Relaxed structures from a DFT study of Al on Hf's site in a stack of monoclinic HfO2(001) between TaN(001) electrodes

They can include metastable forms and reference structures, such as a clean host or a free molecule. Learned potentials proposed many of the starting structures, and made any amorphous part.

A periodic cell (AlHf59N65O120Ta65), relaxed in r2SCAN:
310
Lattice="11.465 0 0 0.1213 11.555 0 -0.4724 -0.1275 27.6599" pbc="T T T"
N 3.862 3.583 0.01
Ta 7.654 6.767 0.041
Ta 5.318 8.226 0
N 7.375 8.984 0.036
Ta 2.743 10.214 0.038
Ta 6.765 11.238 0.005
Ta 11.311 0.092 0.083
Ta 8.787 2.323 0.083
Ta 1.747 3.241 0.092
Ta 5.979 3.827 0.099
Ta 0.927 7.486 0.142
Ta 9.682 9.309 0.107
N 9.226 11.541 0.1
N 8.134 4.446 0.162
Ta 10.265 4.785 0.162
N 0.968 5.255 0.167
Ta 3.145 5.763 0.249
N 3.081 7.96 0.244
Ta 6.187 1.675 1.984
Ta 5.821 6.419 2.032
Ta 9.986 7.345 2.036
Ta 4.612 10.734 2.045
Ta 2.147 0.702 2.136
Ta 10.693 2.706 2.061
Ta 0.279 9.761 2.076
Ta 9.243 0.046 2.227
N 11.379 0.536 2.156
N 8.397 2.038 2.205
N 1.462 3.051 2.202
Ta 3.603 3.731 2.203
N 6.013 3.99 2.217
N 10.367 5.022 2.238
N 7.983 6.644 2.165
N 5.128 8.541 2.176
Ta 7.361 8.834 2.229
N 2.472 10.006 2.201
N 6.91 11.109 2.155
N 4.096 1.464 2.301
Ta 8.239 4.21 2.334
Ta 1.16 5.311 2.319
N 3.899 5.84 2.256
N 0.624 7.58 2.318
Ta 2.782 7.697 2.288
N 9.483 9.491 2.309
N 4.658 10.507 4.237
N 1.945 0.992 4.309
N 6.351 1.822 4.281
N 10.928 2.592 4.319
N 3.94 3.545 4.33
Ta 6.214 3.947 4.349
Ta 10.14 4.532 4.307
N 8.083 5.003 4.284
Ta 7.79 7.014 4.301
N 9.998 7.348 4.31
N 7.466 9.246 4.292
N 0.455 9.756 4.282
N 8.777 0.038 4.407
Ta 11.131 0.439 4.367
Ta 8.56 2.177 4.4
Ta 1.722 3.284 4.367
N 0.664 5.177 4.36
Ta 3.375 5.798 4.385
N 5.612 6.233 4.352
N 3.02 8.05 4.413
Ta 5.36 8.403 4.36
Ta 9.745 9.595 4.43
Ta 2.56 10.366 4.361
Ta 4.229 1.207 4.497
Ta 0.776 7.345 4.491
Ta 6.694 11.231 4.461
Ta 8.183 4.313 6.285
N 10.365 4.662 6.431
N 8.019 6.666 6.437
Ta 7.283 8.781 6.363
N 0.191 0.677 6.476
Ta 2.312 0.815 6.496
Ta 10.567 2.48 6.543
N 1.481 3.043 6.494
Ta 3.602 3.872 6.476
N 5.996 4.047 6.516
Ta 1.046 5.201 6.45
N 3.804 6.006 6.539
Ta 10.137 6.903 6.515
Ta 2.699 7.807 6.523
N 0.565 8 6.519
N 5.011 8.465 6.507
N 9.488 9.293 6.534
Ta 0.144 10.061 6.46
N 2.471 10.125 6.486
Ta 4.741 10.627 6.497
Ta 8.998 0.016 6.61
Ta 6.292 1.605 6.574
N 4.189 1.88 6.579
N 8.361 2.216 6.649
Ta 5.826 6.347 6.63
N 7.036 10.988 6.555
N 8.151 4.443 8.503
Ta 10.185 4.959 8.54
Ta 3.037 5.836 8.543
Ta 0.605 7.216 8.521
Ta 11.172 0.517 8.551
Ta 4.335 0.909 8.567
Ta 1.922 3.2 8.585
N 3.883 3.81 8.61
Ta 6.048 4.22 8.642
Ta 7.731 6.614 8.648
Ta 5.439 8.355 8.586
N 7.408 8.846 8.573
Ta 9.607 9.478 8.617
N 0.149 9.797 8.627
Ta 2.137 10.367 8.579
N 4.75 10.365 8.609
N 2.093 1.002 8.661
Ta 8.49 1.933 8.741
N 9.905 7.155 8.657
Ta 6.929 11.083 8.657
N 6.313 1.76 8.847
N 10.516 2.727 8.777
N 0.955 5.076 8.771
N 2.634 8.111 8.752
N 5.461 6.22 8.93
N 9.119 11.506 8.966
O 0.041 1.263 10.641
O 10.075 5.021 10.583
O 5.161 8.234 10.624
O 1.767 10.184 10.629
O 4.229 0.085 10.686
O 2.4 3.055 10.665
O 6.339 4.186 10.732
O 3.158 6.151 10.703
O 0.432 7.385 10.656
O 9.492 8.92 10.651
O 6.903 10.68 10.672
O 7.705 6.676 10.849
Hf 2.277 8.136 10.83
Hf 10.526 3.086 11.04
Hf 5.758 6.193 11.148
Hf 9.944 6.937 11.463
Hf 3.411 1.595 11.58
Hf 5.117 10.009 11.624
Hf 7.186 2.566 11.726
Hf 8.449 10.095 11.839
Hf 2.515 4.668 11.946
Hf 0.538 11.327 11.886
O 5.224 2.156 12.196
O 0.531 4.277 12.227
O 9.98 11.277 12.162
O 3.375 9.019 12.303
O 9.189 2.774 12.625
O 2.181 0.465 12.746
O 4.482 5.002 12.711
O 6.741 9.635 12.95
O 7.545 0.643 13.009
O 9.729 5.495 13.123
O 5.683 7.162 13.063
O 9.032 8.352 13.141
O 0.844 9.694 13.145
O 2.984 2.947 13.216
O 6.913 3.645 13.465
O 2.197 5.998 13.491
O 4.627 10.889 13.456
O -0.054 1.179 13.553
Hf 0.152 5.525 13.939
Hf 9.407 0.91 13.965
Hf 4.918 3.266 14.028
Hf 2.73 10.085 13.996
Hf 7.217 7.877 14.132
Hf 4.07 6.5 14.322
Hf 10.905 8.733 14.282
Hf 8.641 4.265 14.367
Hf 1.619 1.904 14.463
Hf 6.382 11.249 14.453
O 9.84 10.563 14.642
O 7.72 6.051 14.81
O 3.271 8.342 14.82
O 5.443 1.52 14.9
O 0.769 3.713 14.852
O 0.355 7.145 15.321
O 2.591 0.22 15.365
O 9.494 2.523 15.353
O 4.968 4.874 15.353
O 7.228 9.498 15.418
O 1.224 9.668 15.633
O 7.943 0.476 15.693
O 3.416 2.795 15.745
O 10.27 5.062 15.664
O 5.739 7.409 15.7
O 9.746 8.43 16.064
O 7.525 3.886 16.208
O 2.975 6.181 16.152
O 5.254 10.847 16.191
O 0.659 1.598 16.27
Hf 11.18 3.39 16.65
Hf 6.613 5.692 16.634
Hf 2.064 7.996 16.575
Hf 8.961 10.308 16.571
Hf 4.292 1.132 16.676
Hf 10.324 6.707 16.993
Hf 1.29 11.298 16.979
Hf 8.03 2.1 17.085
Hf 3.425 4.434 17.067
Hf 5.783 9.06 17.053
O 10.732 11.042 17.221
O 8.331 6.375 17.436
O 3.783 8.701 17.438
O 6.036 1.708 17.545
O 1.445 4.08 17.485
O 0.74 7.014 17.932
O 7.67 9.343 17.945
O 2.987 0.094 17.993
O 5.327 4.698 18.021
O 9.948 2.294 18.052
O 1.516 9.472 18.207
O 8.462 0.226 18.309
O 10.615 4.809 18.28
O 6.083 7.155 18.332
O 3.75 2.55 18.384
Al 10.329 0.376 18.812
O 9.954 7.743 18.8
O 5.418 10.153 18.837
O 0.669 0.773 18.875
O 7.645 3.166 18.893
O 3.059 5.508 18.858
Hf 3.418 9.793 19.195
Hf 5.622 2.847 19.341
Hf 1.03 5.196 19.265
Hf 7.973 7.412 19.252
Hf 0.194 8.535 19.571
Hf 7.193 10.862 19.6
Hf 2.347 1.579 19.675
Hf 9.402 3.759 19.706
Hf 4.798 6.132 19.7
O 10.562 10.306 19.776
O 8.481 5.624 20.116
O 3.961 7.986 20.071
O 6.167 1.118 20.205
O 1.532 3.433 20.176
O 1.132 6.857 20.521
O 7.96 9.122 20.473
O 3.355 -0.071 20.573
O 5.695 4.487 20.676
O 1.943 9.398 20.738
O 10.24 2.192 20.787
O 10.978 4.776 20.887
O 8.508 0.09 21.008
O 6.513 7.002 21.003
O 4.201 2.481 21.096
O 10.626 8.176 21.438
O 6.034 10.536 21.443
O 1.459 1.328 21.533
O 3.604 5.775 21.497
O 8.196 3.449 21.642
Hf 2.73 7.642 21.747
Hf 9.695 9.981 21.682
Hf 0.373 3.074 21.914
Hf 7.394 5.27 21.902
Hf 5.111 0.819 22.015
Hf 6.451 8.762 22.131
Hf 2.118 11.008 22.115
O 0.045 10.802 22.215
Hf 8.728 1.593 22.279
Hf 10.836 6.346 22.377
Hf 4.198 4.135 22.485
O 4.509 8.17 22.742
O 8.89 6.046 22.991
O 8.313 8.986 22.951
O 6.807 1.361 23.117
O 2.24 3.432 23.086
O 1.476 6.711 23.177
O 2.269 9.132 23.238
O 3.985 11.183 23.181
O 5.9 5.07 23.294
O 10.468 2.039 23.422
O -0.039 4.549 23.362
O 9.211 11.339 23.501
O 4.524 2.248 23.746
O 1.59 0.482 24.047
Hf -0.375 -0.044 24.129
O 6.15 9.483 24.065
O 10.791 7.191 24.25
O 3.565 5.094 24.388
Hf 4.11 9.39 24.37
Hf 1.559 5.053 24.526
Hf 7.957 10.142 24.627
Hf 2.708 1.937 24.71
Hf 1.072 8.3 24.717
O -0.254 9.694 24.693
Hf 6.127 1.858 25.186
Hf 5.309 5.801 25.298
Hf 9.213 6.73 25.374
Hf 10.2 2.784 25.484
O 1.211 3.179 25.542
O 8.233 2.284 25.578
O 7.223 6.428 25.558
O 4.606 7.787 25.567
O 6.762 11.427 25.623
O 5.743 3.808 25.723
O 9.854 4.784 25.689
O 8.884 8.829 25.713
O 2.463 9.532 25.677
O 10.676 0.746 25.86
O 1.412 6.584 25.892
N 6.082 1.673 27.462
N 5.029 5.879 27.498
N 9.508 6.897 27.505
N 0.032 9.448 27.477
N 4.357 10.461 27.473
N 1.545 0.782 27.636
Ta 3.799 1.213 27.61
N 10.502 2.633 27.563

A periodic cell (AlHf59N65O120Ta65, net moment 1 μB), relaxed in r2SCAN:
310
Lattice="11.465 0 0 0.1213 11.555 0 -0.4724 -0.1275 27.6599" pbc="T T T"
N 3.859 3.581 0.003
Ta 7.644 6.764 0.044
Ta 5.312 8.225 0.002
N 7.373 8.981 0.037
Ta 2.741 10.209 0.041
Ta 6.763 11.231 0.006
Ta 11.308 0.088 0.089
Ta 8.781 2.322 0.082
Ta 1.744 3.236 0.095
Ta 5.974 3.822 0.1
Ta 0.92 7.486 0.145
Ta 9.67 9.298 0.113
N 9.221 11.532 0.1
N 8.125 4.444 0.162
Ta 10.258 4.771 0.162
N 0.96 5.252 0.17
N 3.077 7.957 0.243
Ta 3.14 5.759 0.25
Ta 6.179 1.668 1.981
Ta 5.813 6.415 2.034
Ta 9.981 7.337 2.039
Ta 4.609 10.73 2.042
Ta 2.137 0.697 2.139
Ta 10.687 2.702 2.063
Ta 0.268 9.756 2.08
Ta 9.24 0.038 2.226
N 11.372 0.535 2.163
N 8.389 2.029 2.203
N 1.455 3.047 2.204
Ta 3.6 3.724 2.197
N 6.003 3.983 2.218
N 10.361 5.017 2.237
N 7.977 6.637 2.169
N 5.118 8.536 2.175
Ta 7.353 8.828 2.232
N 2.465 10.003 2.201
N 6.905 11.101 2.154
N 4.087 1.457 2.304
Ta 8.23 4.205 2.333
Ta 1.154 5.309 2.321
N 3.891 5.836 2.257
N 0.616 7.576 2.325
Ta 2.773 7.694 2.286
N 9.474 9.482 2.314
N 4.649 10.502 4.237
N 1.938 0.989 4.31
N 6.345 1.814 4.282
N 10.919 2.586 4.318
N 3.928 3.536 4.332
Ta 6.206 3.938 4.347
Ta 10.131 4.525 4.303
N 8.074 4.998 4.284
Ta 7.784 7.009 4.305
N 9.993 7.327 4.332
N 7.457 9.24 4.294
N 0.448 9.752 4.285
N 8.767 0.029 4.405
Ta 11.125 0.432 4.372
Ta 8.552 2.169 4.395
Ta 1.714 3.288 4.365
N 0.648 5.172 4.364
Ta 3.367 5.792 4.385
N 5.606 6.226 4.353
N 3.006 8.043 4.413
Ta 5.351 8.399 4.359
Ta 9.739 9.586 4.432
Ta 2.552 10.362 4.357
Ta 4.222 1.202 4.499
Ta 0.765 7.334 4.498
Ta 6.685 11.225 4.456
Ta 8.178 4.304 6.281
N 10.358 4.657 6.424
N 8.011 6.655 6.444
Ta 7.274 8.774 6.364
N 0.197 0.664 6.472
Ta 2.308 0.814 6.497
Ta 10.566 2.463 6.536
N 1.469 3.042 6.488
Ta 3.595 3.865 6.484
N 5.989 4.043 6.514
Ta 1.04 5.202 6.456
N 3.794 6.001 6.538
Ta 10.126 6.913 6.549
Ta 2.695 7.806 6.527
N 0.565 7.994 6.527
N 4.999 8.466 6.502
N 9.48 9.275 6.539
Ta 0.132 10.054 6.461
N 2.463 10.123 6.481
Ta 4.733 10.629 6.497
N 7.019 10.979 6.546
Ta 8.982 0.008 6.607
Ta 6.288 1.606 6.578
N 4.187 1.876 6.585
N 8.357 2.208 6.64
Ta 5.814 6.344 6.628
Ta 11.171 0.509 8.54
N 8.149 4.432 8.498
Ta 10.189 4.946 8.524
Ta 3.028 5.84 8.539
Ta 0.6 7.219 8.537
Ta 4.325 0.91 8.575
Ta 1.92 3.188 8.581
N 3.877 3.815 8.619
Ta 6.039 4.212 8.634
Ta 7.715 6.602 8.627
Ta 5.432 8.355 8.58
N 7.402 8.846 8.574
Ta 9.598 9.502 8.612
N 0.147 9.789 8.631
Ta 2.141 10.364 8.569
N 4.738 10.362 8.61
Ta 6.908 11.09 8.648
N 2.08 1.002 8.662
Ta 8.481 1.935 8.733
N 10.524 2.714 8.767
N 0.947 5.068 8.784
N 9.894 7.122 8.754
N 2.64 8.114 8.751
N 6.305 1.77 8.861
N 5.461 6.22 8.927
N 9.105 11.509 8.966
O 0.032 1.236 10.632
O 10.044 4.986 10.583
O 5.178 8.235 10.627
O 9.469 8.943 10.645
O 1.765 10.181 10.633
O 4.215 0.064 10.695
O 2.392 3.05 10.668
O 6.353 4.203 10.742
O 3.192 6.16 10.703
O 0.429 7.376 10.725
O 6.891 10.711 10.672
Hf 2.28 8.141 10.819
O 7.719 6.678 10.862
Hf 10.524 3.053 10.999
Hf 5.734 6.194 11.139
Hf 9.844 6.911 11.296
Hf 3.433 1.601 11.567
Hf 5.125 10.005 11.624
Hf 7.197 2.593 11.713
Hf 8.447 10.139 11.82
Hf 2.523 4.666 11.916
Hf 0.558 11.324 11.882
O 5.242 2.162 12.194
O 0.546 4.289 12.222
O 10.004 11.27 12.202
O 3.379 9.018 12.301
O 9.202 2.817 12.63
O 2.197 0.467 12.748
O 4.486 5.017 12.705
O 6.768 9.645 12.944
O 7.573 0.649 13.018
O 9.807 5.604 13.125
O 5.692 7.178 13.063
O 0.846 9.678 13.143
O 2.996 2.959 13.21
O 9.082 8.392 13.169
O -0.036 1.212 13.54
O 6.927 3.666 13.465
O 2.194 6.025 13.462
O 4.643 10.874 13.468
Hf 9.428 0.947 13.968
Hf 4.932 3.277 14.021
Hf 0.213 5.466 13.953
Hf 2.739 10.089 13.988
Hf 7.233 7.901 14.126
Hf 8.664 4.301 14.346
Hf 4.08 6.516 14.31
Hf 10.882 8.829 14.336
Hf 1.644 1.898 14.453
Hf 6.396 11.262 14.454
O 9.913 10.628 14.715
O 0.787 3.726 14.848
O 7.744 6.076 14.796
O 3.27 8.351 14.82
O 5.448 1.53 14.893
O 9.507 2.551 15.345
O 4.974 4.893 15.342
O 0.322 7.168 15.259
O 2.597 0.223 15.364
O 7.254 9.517 15.421
O 1.206 9.682 15.635
O 7.951 0.5 15.699
O 3.424 2.805 15.739
O 10.288 5.062 15.664
O 5.752 7.428 15.69
O 2.962 6.187 16.13
O 9.775 8.485 16.115
O 7.544 3.912 16.187
O 5.272 10.862 16.195
O 0.666 1.612 16.258
Hf 6.618 5.709 16.626
Hf 2.07 8.01 16.571
Hf 8.962 10.358 16.618
Hf 4.298 1.143 16.676
Hf 11.18 3.397 16.662
Hf 10.325 6.72 16.986
Hf 1.288 11.318 16.993
Hf 8.03 2.129 17.082
Hf 3.43 4.446 17.061
Hf 5.791 9.074 17.056
O 10.738 11.074 17.262
O 8.335 6.396 17.424
O 3.785 8.711 17.428
O 6.041 1.73 17.535
O 1.45 4.087 17.479
O 0.741 7.022 17.901
O 2.992 0.108 17.993
O 9.949 2.318 18.046
O 5.333 4.714 18.007
O 7.673 9.365 17.957
O 1.521 9.482 18.206
O 8.463 0.251 18.324
O 10.62 4.823 18.278
O 6.09 7.169 18.327
O 3.757 2.565 18.378
O 3.063 5.52 18.845
O 9.962 7.736 18.808
O 5.419 10.159 18.838
Al 10.339 0.406 18.858
O 0.681 0.797 18.881
O 7.646 3.184 18.884
Hf 3.419 9.8 19.199
Hf 5.626 2.856 19.34
Hf 1.034 5.203 19.263
Hf 7.978 7.417 19.259
Hf 0.194 8.546 19.573
Hf 7.193 10.868 19.613
Hf 2.364 1.594 19.685
Hf 9.405 3.767 19.709
Hf 4.8 6.143 19.698
O 10.566 10.314 19.787
O 8.478 5.628 20.112
O 3.962 7.994 20.066
O 6.168 1.128 20.202
O 1.538 3.444 20.175
O 1.142 6.867 20.498
O 7.964 9.123 20.477
O 3.359 -0.068 20.573
O 5.696 4.492 20.665
O 1.945 9.404 20.738
O 10.241 2.173 20.76
O 10.978 4.775 20.885
O 8.509 0.087 21.014
O 6.511 7.005 21.002
O 4.196 2.485 21.09
O 10.636 8.178 21.442
O 6.039 10.542 21.446
O 1.466 1.336 21.534
O 3.606 5.78 21.488
O 8.21 3.453 21.633
Hf 2.729 7.646 21.749
Hf 9.699 9.98 21.696
Hf 0.374 3.077 21.918
Hf 7.385 5.269 21.901
Hf 5.108 0.825 22.019
Hf 6.45 8.765 22.136
Hf 2.12 11.012 22.12
O 0.048 10.811 22.214
Hf 8.727 1.593 22.282
Hf 10.82 6.345 22.387
Hf 4.187 4.139 22.49
O 4.507 8.176 22.737
O 8.88 6.047 22.983
O 8.313 8.987 22.953
O 6.806 1.369 23.111
O 2.232 3.44 23.077
O 1.472 6.714 23.171
O 2.268 9.134 23.238
O 3.989 11.182 23.178
O 5.895 5.065 23.29
O 10.468 2.041 23.413
O -0.045 4.552 23.358
O 9.211 11.341 23.503
O 4.517 2.247 23.742
O 1.593 0.483 24.049
Hf -0.373 -0.043 24.133
O 6.15 9.478 24.068
O 10.784 7.181 24.256
O 3.56 5.095 24.384
Hf 4.107 9.391 24.377
Hf 1.553 5.053 24.528
Hf 7.958 10.141 24.634
Hf 2.708 1.937 24.724
Hf 1.068 8.299 24.716
O -0.264 9.688 24.677
Hf 6.123 1.856 25.192
Hf 5.304 5.8 25.308
Hf 9.21 6.728 25.393
Hf 10.193 2.777 25.494
O 1.207 3.18 25.538
O 8.227 2.278 25.576
O 7.219 6.423 25.559
O 4.598 7.786 25.563
O 6.757 11.424 25.619
O 5.736 3.805 25.72
O 9.85 4.779 25.688
O 8.882 8.826 25.716
O 2.455 9.531 25.675
O 10.668 0.739 25.86
O 1.405 6.584 25.891
N 6.078 1.667 27.46
N 5.021 5.875 27.501
N 9.5 6.89 27.515
N 0.024 9.448 27.479
N 4.355 10.456 27.467
N 1.538 0.781 27.637
Ta 3.791 1.21 27.606
N 10.501 2.621 27.567

A periodic cell (AlHf59N65O120Ta65, net moment 1 μB), relaxed in r2SCAN:
310
Lattice="11.465 0 0 0.1213 11.555 0 -0.4724 -0.1275 27.6599" pbc="T T T"
N 3.847 3.567 0.017
Ta 5.296 8.239 0.002
N 7.366 9.01 0.006
Ta 2.647 10.19 0.018
Ta 6.711 11.222 0
Ta 11.347 0.121 0.071
Ta 8.786 2.335 0.056
Ta 1.745 3.24 0.087
Ta 5.953 3.814 0.109
Ta 10.247 4.687 0.139
N 0.955 5.243 0.144
Ta 7.618 6.785 0.055
Ta 0.942 7.46 0.12
Ta 9.69 9.327 0.11
N 9.246 11.523 0.105
N 8.099 4.436 0.176
Ta 3.146 5.771 0.235
N 3.076 7.962 0.233
Ta 6.181 1.68 1.981
Ta 5.801 6.424 2.038
Ta 9.952 7.349 2.037
Ta 0.296 9.761 2.026
Ta 4.588 10.736 2.032
Ta 2.138 0.7 2.131
Ta 10.687 2.674 2.058
N 6.894 11.109 2.144
Ta 9.229 0.066 2.221
N 11.38 0.499 2.17
N 8.386 2.049 2.189
N 1.458 3.034 2.196
Ta 3.593 3.731 2.203
N 5.992 3.996 2.223
N 10.348 4.982 2.228
N 7.959 6.624 2.172
N 5.132 8.544 2.17
Ta 7.379 8.844 2.208
N 2.471 9.984 2.189
N 4.093 1.469 2.296
Ta 8.216 4.207 2.343
Ta 1.138 5.302 2.304
N 3.879 5.84 2.254
N 0.589 7.559 2.305
Ta 2.751 7.696 2.275
N 9.51 9.508 2.316
N 4.644 10.514 4.226
N 1.937 0.995 4.306
N 6.343 1.818 4.281
N 10.921 2.601 4.315
N 3.925 3.546 4.331
Ta 6.2 3.943 4.349
Ta 10.122 4.541 4.307
N 8.065 5.011 4.291
N 5.597 6.24 4.35
Ta 7.78 7.021 4.303
N 9.986 7.325 4.325
N 7.456 9.252 4.275
N 0.437 9.757 4.256
Ta 2.542 10.367 4.342
N 8.767 0.041 4.407
Ta 11.121 0.435 4.372
Ta 8.55 2.183 4.396
Ta 1.707 3.287 4.36
N 0.649 5.177 4.354
Ta 3.356 5.801 4.381
N 3 8.048 4.404
Ta 5.346 8.412 4.356
Ta 9.737 9.604 4.43
Ta 4.217 1.211 4.498
Ta 0.755 7.341 4.481
Ta 6.681 11.227 4.451
Ta 8.169 4.31 6.283
N 10.349 4.667 6.425
Ta 1.032 5.211 6.449
N 8.006 6.671 6.439
Ta 7.265 8.79 6.357
N 0.18 0.676 6.478
Ta 2.301 0.819 6.494
Ta 10.56 2.48 6.532
N 1.462 3.051 6.489
Ta 3.587 3.877 6.477
N 5.981 4.053 6.516
N 3.788 6.012 6.537
Ta 10.121 6.92 6.538
Ta 2.687 7.815 6.519
N 0.561 7.999 6.519
N 4.994 8.473 6.502
N 9.479 9.289 6.537
Ta 0.141 10.059 6.457
N 2.461 10.13 6.472
Ta 4.726 10.634 6.489
N 7.022 10.996 6.547
Ta 8.985 0.02 6.612
Ta 6.275 1.607 6.572
N 4.174 1.887 6.583
N 8.348 2.214 6.638
Ta 5.809 6.356 6.621
Ta 11.164 0.517 8.549
N 8.142 4.444 8.496
Ta 10.178 4.958 8.526
Ta 3.023 5.85 8.541
Ta 0.596 7.227 8.535
Ta 4.323 0.913 8.569
Ta 1.915 3.203 8.581
N 3.872 3.827 8.611
Ta 6.033 4.23 8.64
Ta 7.712 6.616 8.622
Ta 5.422 8.368 8.582
N 7.394 8.85 8.567
Ta 9.597 9.506 8.613
N 0.141 9.797 8.628
Ta 2.128 10.369 8.571
N 4.735 10.374 8.602
N 2.081 1.009 8.655
Ta 8.479 1.942 8.733
N 9.891 7.139 8.732
Ta 6.91 11.089 8.653
N 6.301 1.77 8.848
N 10.517 2.725 8.766
N 0.942 5.079 8.776
N 2.629 8.124 8.751
N 5.457 6.234 8.927
N 8.982 -0.038 8.968
O 0.041 1.252 10.639
O 10.042 5.003 10.577
O 5.162 8.244 10.628
O 9.457 8.95 10.639
O 1.755 10.195 10.632
O 4.218 0.076 10.701
O 2.406 3.051 10.665
O 6.333 4.211 10.729
O 3.175 6.164 10.698
O 0.421 7.39 10.717
O 6.883 10.686 10.666
Hf 2.274 8.157 10.833
O 7.716 6.683 10.852
Hf 10.534 3.074 11.014
Hf 5.734 6.204 11.156
Hf 9.841 6.925 11.325
Hf 3.418 1.6 11.591
Hf 7.191 2.581 11.72
Hf 5.113 10.012 11.651
Hf 8.442 10.144 11.832
Hf 2.524 4.67 11.926
Hf 0.55 11.338 11.91
O 5.225 2.183 12.187
O 0.543 4.295 12.21
O 9.997 11.289 12.181
O 3.365 9.031 12.31
O 9.2 2.824 12.608
O 4.485 5.032 12.704
O 2.196 0.467 12.775
O 7.549 0.67 12.962
O 6.768 9.663 12.964
O 9.812 5.614 13.12
O 5.704 7.19 13.07
O 2.984 2.96 13.222
O 9.078 8.39 13.153
O 0.841 9.693 13.161
O 6.923 3.676 13.448
O 2.195 6.031 13.464
O 4.635 10.877 13.485
O -0.032 1.195 13.575
Hf 9.408 0.958 13.956
Hf 4.926 3.284 14.026
Hf 0.213 5.479 13.964
Hf 2.722 10.116 14.029
Hf 7.238 7.92 14.152
Hf 8.655 4.306 14.35
Hf 4.082 6.532 14.321
Hf 10.867 8.846 14.364
Hf 1.641 1.895 14.505
Hf 6.397 11.279 14.472
O 9.879 10.627 14.69
O 0.779 3.729 14.838
O 7.752 6.093 14.797
O 3.283 8.37 14.828
O 5.416 1.53 14.877
O 9.522 2.576 15.301
O 4.971 4.9 15.343
O 0.336 7.178 15.259
O 2.586 0.232 15.405
O 7.24 9.532 15.449
O 7.965 0.55 15.594
O 3.409 2.82 15.74
O 10.284 5.087 15.662
O 5.761 7.434 15.709
O 1.213 9.698 15.666
O 2.977 6.205 16.131
O 9.737 8.463 16.098
O 7.525 3.922 16.15
O 5.292 10.885 16.232
O 0.668 1.632 16.347
Hf 6.635 5.706 16.628
Hf 2.092 8.035 16.578
Hf 4.262 1.144 16.681
Hf 11.167 3.431 16.666
Hf 8.961 10.407 16.65
Hf 10.331 6.736 16.984
Hf 8.029 2.115 17.069
Hf 3.45 4.458 17.056
Hf 5.832 9.079 17.082
Hf 1.152 11.317 17.115
O 10.721 10.938 17.259
O 8.347 6.371 17.445
O 3.822 8.726 17.444
O 5.98 1.842 17.494
O 1.467 4.111 17.471
O 0.767 7.027 17.889
O 9.846 2.533 17.961
O 5.349 4.729 18.019
O 7.727 9.275 18.012
O 2.998 0.133 18.062
O 8.116 0.247 18.117
O 1.561 9.452 18.236
O 10.671 4.883 18.304
O 6.103 7.172 18.349
O 3.747 2.602 18.386
O 3.093 5.537 18.841
O 9.991 7.687 18.834
O 7.632 3.207 18.896
O 5.472 10.153 18.883
O 0.744 0.658 19.141
Hf 3.455 9.806 19.2
Hf 5.66 2.85 19.318
Hf 1.077 5.194 19.251
Hf 8.003 7.421 19.262
Hf 9.433 3.758 19.646
Hf 0.247 8.462 19.563
Hf 7.274 10.855 19.607
Hf 2.489 1.602 19.725
Hf 4.826 6.144 19.695
O 10.616 10.118 19.894
O 8.506 5.604 20.109
O 3.989 8.001 20.09
Al 10.783 0.327 20.201
O 6.261 1.132 20.237
O 1.587 3.441 20.183
O 1.227 6.843 20.483
O 3.456 -0.091 20.636
O 8.051 9.111 20.561
O 10.397 2.091 20.717
O 5.709 4.481 20.678
O 1.957 9.425 20.761
O 8.81 0.094 20.893
O 11.008 4.733 20.912
O 6.546 6.994 21.018
O 4.224 2.463 21.07
O 3.633 5.778 21.502
O 10.7 8.06 21.503
O 6.148 10.561 21.516
O 1.632 1.388 21.61
O 8.298 3.411 21.589
Hf 2.746 7.635 21.75
Hf 9.721 9.769 21.837
Hf 0.469 3.1 21.933
Hf 7.404 5.224 21.869
O -0.05 11.227 21.909
Hf 5.135 0.813 22.016
Hf 2.181 11.014 22.123
Hf 6.445 8.741 22.169
Hf 8.689 1.557 22.275
Hf 10.782 6.24 22.441
Hf 4.226 4.142 22.488
O 4.513 8.17 22.764
O 8.872 5.967 23.004
O 8.285 8.856 23.047
O 6.822 1.394 23.112
O 2.273 3.457 23.092
O 1.472 6.722 23.195
O 2.289 9.135 23.227
O 3.989 11.198 23.222
O 5.929 5.035 23.293
O 10.418 2.018 23.396
O -0.002 4.509 23.4
O 9.112 11.301 23.473
O 4.529 2.232 23.739
O 11.107 9.61 23.911
Hf 11.037 0.008 24.012
O 1.546 0.42 24.042
O 6.126 9.464 24.105
O 10.775 7.096 24.313
O 3.586 5.124 24.367
Hf 4.078 9.375 24.41
Hf 1.595 5.052 24.572
Hf 0.989 8.301 24.63
Hf 2.712 1.88 24.688
Hf 7.93 10.107 24.681
Hf 6.114 1.855 25.212
Hf 5.309 5.797 25.318
Hf 10.184 2.736 25.529
O 1.24 3.136 25.526
Hf 9.204 6.695 25.459
O 8.215 2.242 25.574
O 7.209 6.449 25.569
O 4.558 7.782 25.577
O 2.328 9.54 25.643
O 6.739 11.418 25.627
O 5.726 3.805 25.726
O 9.835 4.734 25.68
O 8.983 8.842 25.718
O 10.646 0.613 25.786
O 1.42 6.618 25.877
N -0.016 9.406 27.363
N 6.079 1.663 27.469
N 5.017 5.872 27.507
N 4.29 10.422 27.459
N 1.544 0.781 27.615
Ta 3.787 1.195 27.601
N 10.547 2.484 27.58
N 9.475 6.85 27.554
